Relaxed surfaces of ScTaN2 (P63/mmc)

Miller indices refer to the conventional cell with roughly a = 3.1 Å, c = 10.6 Å. A slab's termination, or an adsorbate's site, needn't be the most stable one. Unless it was free, the lattice is the bulk crystal's, which may come from another functional.

A (10-13) slab (40 N, 20 Sc and 20 Ta atoms), relaxed in r2SCAN:
80
Lattice="6.1157 0 0 1.5289 13.2391 0 0 0 25.4918" pbc="T T F"
Sc 6.116 4.294 7.58
N 3.059 1.751 8.169
N 6.116 2.046 8.166
N 3.058 8.473 8.361
N 6.114 8.489 8.431
Ta 1.493 6.924 8.481
Ta 4.622 6.923 8.48
Sc 1.533 10.125 8.493
Sc 4.582 10.117 8.492
N 3.034 11.742 8.51
N 6.139 11.743 8.507
Ta 6.116 0.07 8.819
Ta 4.586 13.233 8.84
N 1.502 4.797 8.922
N 4.613 4.797 8.922
Sc 1.588 2.653 9.422
Sc 4.528 2.652 9.422
N 1.514 0.527 10.241
N 4.602 0.526 10.241
Ta 3.058 5.267 10.405
Ta 6.116 5.29 10.467
N 1.527 6.905 10.546
N 4.588 6.905 10.546
Sc 3.058 8.504 10.631
Sc 6.115 8.515 10.657
N 1.531 10.062 10.668
N 4.584 10.06 10.667
Ta 3.052 11.633 10.826
Ta 6.121 11.632 10.825
N 3.058 3.174 11.045
N 6.116 3.181 11.057
Sc 3.057 1.081 11.693
Sc 6.116 1.108 11.691
N 1.527 12.168 12.317
N 4.588 12.164 12.317
Ta 1.528 3.716 12.561
Ta 4.588 3.715 12.561
N 3.058 5.3 12.646
N 6.116 5.295 12.679
Sc 1.529 6.883 12.746
Sc 4.587 6.883 12.746
N 3.058 8.471 12.813
N 6.116 8.465 12.846
Ta 1.53 10.05 12.931
Ta 4.586 10.05 12.931
N 1.531 1.597 13.175
N 4.585 1.601 13.175
Sc 3.057 12.658 13.801
Sc 6.116 12.684 13.799
N 3.057 10.584 14.435
N 6.116 10.591 14.447
Ta 3.053 2.133 14.667
Ta 6.121 2.132 14.665
N 1.527 3.704 14.824
N 4.59 3.705 14.825
Sc 3.058 5.251 14.835
Sc 6.116 5.261 14.861
N 1.531 6.86 14.946
N 4.585 6.861 14.946
Ta 3.058 8.475 15.025
Ta 6.116 8.498 15.086
N 0.015 0 15.25
N 3.042 0.001 15.251
Sc 1.47 11.113 16.07
Sc 4.645 11.113 16.07
N 1.555 8.968 16.57
N 4.56 8.969 16.57
Ta 1.529 0.457 16.673
Ta 4.587 0.533 16.652
N 3.035 2.022 16.984
N 6.139 2.023 16.981
Sc 1.525 3.64 16.999
Sc 4.592 3.648 17
Ta 1.565 6.841 17.011
Ta 4.552 6.843 17.011
N 3.06 5.277 17.06
N 6.115 5.292 17.131
N 3.058 11.719 17.326
N 6.115 12.014 17.323
Sc 3.058 9.472 17.912

A (10-12) slab (20 N, 10 Sc and 10 Ta atoms), relaxed in r2SCAN:
40
Lattice="3.0578 0 0 0 11.841 0 0 0 27.1288" pbc="T T F"
N 0 2.423 7.618
N 1.529 11.12 8.541
Ta 0 0.803 8.593
Sc 1.529 3.503 8.565
Sc 0 9.502 8.808
N 1.529 7.913 8.991
Ta 0 6.374 9.328
N 1.529 1.593 9.867
N 0 4.364 10.138
Ta 1.529 11.426 10.852
N 0 9.852 10.968
Sc 0 2.455 11.182
Sc 1.529 8.307 11.198
N 0 6.725 11.389
Ta 1.529 5.127 11.561
N 0 0.392 12.209
N 1.529 3.159 12.575
Ta 0 10.245 13.178
N 1.529 8.671 13.368
Sc 1.529 1.183 13.564
Sc 0 7.103 13.564
N 1.529 5.535 13.761
Ta 0 3.961 13.951
N 1.529 11.047 14.554
N 0 1.973 14.92
Ta 1.529 9.079 15.568
N 0 7.481 15.74
Sc 1.529 5.899 15.931
Sc 0 11.752 15.947
N 0 4.354 16.161
Ta 1.529 2.78 16.277
N 0 9.842 16.991
N 1.529 0.773 17.262
Ta 0 7.832 17.8
N 1.529 6.293 18.137
Sc 0 4.704 18.321
Ta 0 1.562 18.535
N 1.529 3.086 18.588
Sc 1.529 10.703 18.563
N 0 11.783 19.51

A (10-11) slab (16 N, 8 Sc and 8 Ta atoms), relaxed in r2SCAN with the first 13 atoms held:
32
Lattice="3.0578 0 0 1.5289 10.9165 0 0 0 24.9621" pbc="T T F"
N 1.529 0.205 10.766
N 3.058 5.556 11.194
Sc 1.529 9.632 11.304
N 1.529 2.791 11.413
N 3.058 8.142 11.841
Ta 1.529 6.635 12.374
Sc 3.058 3.852 12.588
Ta 1.529 1.07 12.802
N 1.529 10.479 13.335
N 1.529 4.913 13.763
Sc 3.058 8.989 13.873
N 3.058 2.149 13.982
N 1.529 7.5 14.41
Sc 3.058 5.085 7.509
Ta 1.529 2.333 7.851
N 3.058 0.854 8.127
N 1.529 6.167 8.596
Sc 3.058 10.313 8.738
N 3.058 3.435 8.889
N 1.529 8.802 9.272
Ta 3.058 7.289 9.765
Sc 1.529 4.499 10.028
Ta 3.058 1.712 10.26
Ta 3.058 6.008 14.9
Sc 1.529 3.138 15.326
Ta 3.058 0.437 15.419
N 3.058 9.733 15.884
N 1.529 1.363 16.304
N 3.058 4.336 16.379
Sc 1.529 8.357 16.441
N 3.058 6.881 17.033
Ta 1.529 5.447 17.297

A (21-31) slab (44 N, 22 Sc and 22 Ta atoms), relaxed in r2SCAN with the first 33 atoms held:
88
Lattice="8.0902 0 0 2.8894 10.6377 0 0 0 25.7781" pbc="T T F"
N 9.246 6.266 10.895
Sc 7.512 10.261 10.938
N 2.889 3.618 10.98
N 9.246 8.921 11.146
Sc 4.623 4.895 11.436
Ta 2.889 7.562 11.353
Ta 6.357 2.228 11.519
N 8.09 0.869 11.726
N 6.357 6.172 11.892
Sc 4.623 10.167 11.934
N 8.09 3.524 11.977
N 6.357 8.827 12.143
Ta 8.09 7.468 12.349
Sc 1.734 4.801 12.432
Ta 3.467 2.134 12.515
N 5.201 0.775 12.722
N 3.467 6.078 12.888
Sc 9.824 10.073 12.931
N 5.201 3.429 12.973
N 3.467 8.733 13.139
Ta 5.201 7.374 13.346
Sc 6.934 4.707 13.429
Ta 0.578 2.039 13.512
N 2.311 0.681 13.719
N 8.668 5.984 13.885
Sc 6.934 9.978 13.927
N 2.311 3.335 13.969
N 8.668 8.638 14.136
Ta 2.311 7.28 14.342
Sc 4.045 4.613 14.425
Ta 5.779 1.945 14.508
N 7.512 0.587 14.715
N 5.779 5.89 14.881
Sc 8.153 5.319 7.512
Ta 1.979 2.551 7.746
N 3.406 1.152 7.781
N 9.761 6.519 8.002
Sc 8.038 10.534 7.97
N 3.449 3.866 8.078
N 9.763 9.231 8.245
Sc 5.174 5.091 8.371
Ta 3.063 7.853 8.438
Ta 7.091 2.556 8.631
N 0.639 1.21 8.7
N 6.977 6.405 8.866
Sc 5.2 10.409 8.906
N 8.732 3.847 8.982
N 6.981 9.148 9.15
Sc 2.341 5.071 9.43
Ta 8.581 7.75 9.407
Ta 4.083 2.388 9.53
N 5.78 1.065 9.673
N 4.059 6.359 9.837
Sc 10.422 10.443 9.871
N 5.779 3.713 9.953
N 4.006 8.998 10.107
Ta 5.768 7.65 10.264
Sc 7.505 4.989 10.433
Ta 1.185 2.336 10.549
N 2.893 0.946 10.716
Sc 4.032 9.882 14.905
N 7.54 3.234 14.951
N 5.765 8.552 15.132
Ta 7.471 7.198 15.273
Ta 2.901 1.845 15.537
Sc 9.243 4.501 15.501
N 4.639 0.494 15.733
N 4.623 3.136 16.026
N 2.872 5.782 15.956
Sc 9.239 9.774 15.966
N 2.875 8.44 16.183
Ta 4.585 7.087 16.355
Ta 8.222 1.784 16.486
Sc 6.414 4.409 16.521
N 1.71 0.341 16.69
N 1.792 3.044 16.859
N 8.059 5.756 16.878
Sc 6.357 9.729 16.931
N 8.046 8.358 17.14
Ta 9.604 7.025 17.161
Ta 5.627 1.655 17.456
Sc 3.484 4.26 17.461
N 7.027 0.256 17.614
N 6.95 2.912 17.79
N 5.232 5.629 17.771
Sc 3.525 9.621 17.889
N 5.261 8.34 18.039
Ta 6.712 6.95 18.086

A (21-32) slab (44 N, 22 Sc and 22 Ta atoms), relaxed in r2SCAN:
88
Lattice="8.0902 0 0 -2.3115 10.778 0 0 0 25.8789" pbc="T T F"
N 0.834 3.442 7.571
N 5.745 0.673 7.982
Sc 2.317 4.973 7.955
Sc 5.122 10.113 8.032
Ta 4.344 2.072 8.096
N -1.273 8.684 8.104
Ta 0.279 7.51 8.333
N 5.745 3.36 8.559
N 4.027 6.083 8.706
Sc -0.602 4.522 8.761
N 2.952 0.674 8.863
Ta 1.288 2.133 8.871
Sc 2.304 9.985 8.991
N 4.055 8.737 9.127
Ta 5.68 7.293 9.271
N 2.959 3.264 9.432
N 1.136 5.874 9.521
N -0.016 0.446 9.788
Ta 6.394 1.765 9.881
Sc 4.634 4.505 9.946
Sc -0.586 9.937 9.865
N 1.098 8.476 10.035
Ta 2.893 7.139 10.133
N 0.012 3.053 10.368
N 6.346 5.692 10.544
Ta 3.504 1.611 10.843
N 5.206 0.219 10.882
Sc 1.721 4.303 10.944
Sc 4.629 9.662 11.002
Ta -0.025 6.932 11.126
N -1.758 8.315 11.069
N 5.23 2.834 11.413
N 3.444 5.53 11.56
N 2.313 0.048 11.838
Ta 0.601 1.42 11.792
Sc 6.946 4.115 11.929
Sc 1.714 9.462 11.935
Ta 5.17 6.754 12.141
N 3.453 8.135 12.051
N 2.324 2.672 12.365
N 0.565 5.32 12.532
Ta 5.809 1.222 12.787
Sc 4.045 3.902 12.939
Sc -1.156 9.291 12.939
N 5.225 10.648 12.868
N 0.553 7.934 13.011
Ta 2.281 6.581 13.092
N 7.526 2.483 13.347
N 5.766 5.132 13.514
Ta 2.92 1.05 13.737
N 2.326 10.447 13.828
Sc 1.145 3.688 13.95
Sc 4.065 9.119 13.944
N 5.777 7.755 14.041
Ta -0.601 6.384 14.087
N 4.646 2.274 14.318
N 2.86 4.97 14.466
Ta 0.025 0.872 14.753
N -0.554 10.267 14.809
Sc 6.369 3.5 14.935
Sc 1.15 8.919 14.876
Ta 4.586 6.193 15.036
N 2.884 7.584 14.997
N 1.744 2.112 15.335
N -0.012 4.751 15.51
Ta 5.198 0.665 15.745
N 4.681 10.105 15.844
Sc 3.456 3.298 15.933
Ta 1.696 6.039 15.998
Sc -1.725 8.645 16.014
N 0.016 7.358 16.091
N 6.955 1.929 16.358
N 5.131 4.539 16.447
Ta 2.41 0.51 16.607
N 1.724 9.845 16.752
Sc 3.475 8.596 16.888
Ta 6.802 5.67 17.008
N 5.139 7.13 17.016
Sc 0.602 3.281 17.118
N 4.063 1.721 17.172
N 2.345 4.444 17.319
Ta 7.812 0.294 17.546
Ta 3.746 5.731 17.783
Sc 0.657 8.469 17.847
N -1.038 9.898 17.774
Sc 5.773 2.83 17.924
N 2.345 7.131 17.897
N -0.834 4.362 18.307

A (21-33) slab (44 N, 22 Sc and 22 Ta atoms), relaxed in r2SCAN with the first 33 atoms held:
88
Lattice="8.0902 0 0 0.5779 11.0079 0 0 0 25.8886" pbc="T T F"
Sc 1.734 3.729 11.018
N 5.201 2.283 11.302
Ta 8.09 6.368 11.42
N 6.357 7.741 11.462
Sc 4.623 9.097 11.5
N 2.889 10.452 11.537
Ta 0.578 0.818 11.58
N 3.467 4.903 11.698
Sc 6.934 3.456 11.981
N 2.311 2.01 12.265
Ta 5.201 6.094 12.383
N 3.467 7.468 12.425
Ta 5.779 0.545 12.543
Sc 1.734 8.824 12.463
N 8.09 10.179 12.5
N 0.578 4.63 12.661
Sc 4.045 3.183 12.944
N 7.512 1.737 13.228
Ta 2.311 5.821 13.346
N 0.578 7.195 13.388
Sc 6.934 8.551 13.426
Ta 2.889 0.272 13.506
N 5.201 9.906 13.463
N 5.779 4.357 13.624
Sc 1.156 2.91 13.907
N 4.623 1.464 14.191
Ta 7.512 5.548 14.308
N 5.779 6.922 14.351
Sc 4.045 8.278 14.389
N 2.311 9.633 14.426
Ta 0 -0.001 14.469
N 2.889 4.084 14.587
Sc 6.357 2.637 14.87
N 0.775 3.177 7.579
N 1.669 8.693 7.618
Sc 8.03 10.075 7.644
N 5.749 0.393 7.703
Ta 3.233 7.494 7.768
Ta 4.353 1.778 7.956
Sc 2.258 4.599 8.093
N 5.736 3.043 8.531
N 2.962 0.335 8.609
N 6.977 8.524 8.566
Sc 5.202 9.839 8.581
Ta 1.268 1.764 8.747
Ta 0.566 7.239 8.695
N 4.028 5.796 8.752
Sc 7.467 4.203 8.866
N 2.961 2.863 9.383
N 8.063 0.025 9.504
Ta 5.787 6.947 9.516
N 3.984 8.306 9.545
Sc 2.321 9.775 9.48
Ta 6.383 1.334 9.705
N 1.152 5.437 9.749
Sc 4.637 4.11 9.979
N 8.086 2.565 10.318
Ta 2.886 6.654 10.479
N 1.148 8.021 10.53
Sc 7.512 9.376 10.558
N 5.78 10.711 10.56
Ta 3.495 1.094 10.654
N 6.374 5.197 10.704
N 1.724 1.202 15.189
Ta 4.629 5.294 15.243
N 2.918 6.623 15.415
N 7.549 9.373 15.44
Ta 5.748 10.741 15.447
Sc 1.158 7.914 15.451
N 8.04 3.8 15.566
Sc 3.394 2.431 15.979
Ta 1.647 4.935 16.146
N 6.923 0.921 16.215
Sc 6.37 7.692 16.343
N 4.619 9.036 16.327
Ta 2.975 10.514 16.301
N 5.211 3.51 16.417
N 8.056 6.301 16.364
N 4.034 0.676 16.963
Sc 0.538 2.281 17.129
Ta 6.725 4.688 17.092
N 5.208 6.155 17.191
Ta 8.393 10.182 17.2
N 2.18 3.568 17.333
Sc 3.564 7.532 17.273
N 1.836 8.996 17.318
Sc 5.701 1.855 17.737
N 7.152 3.236 18.304
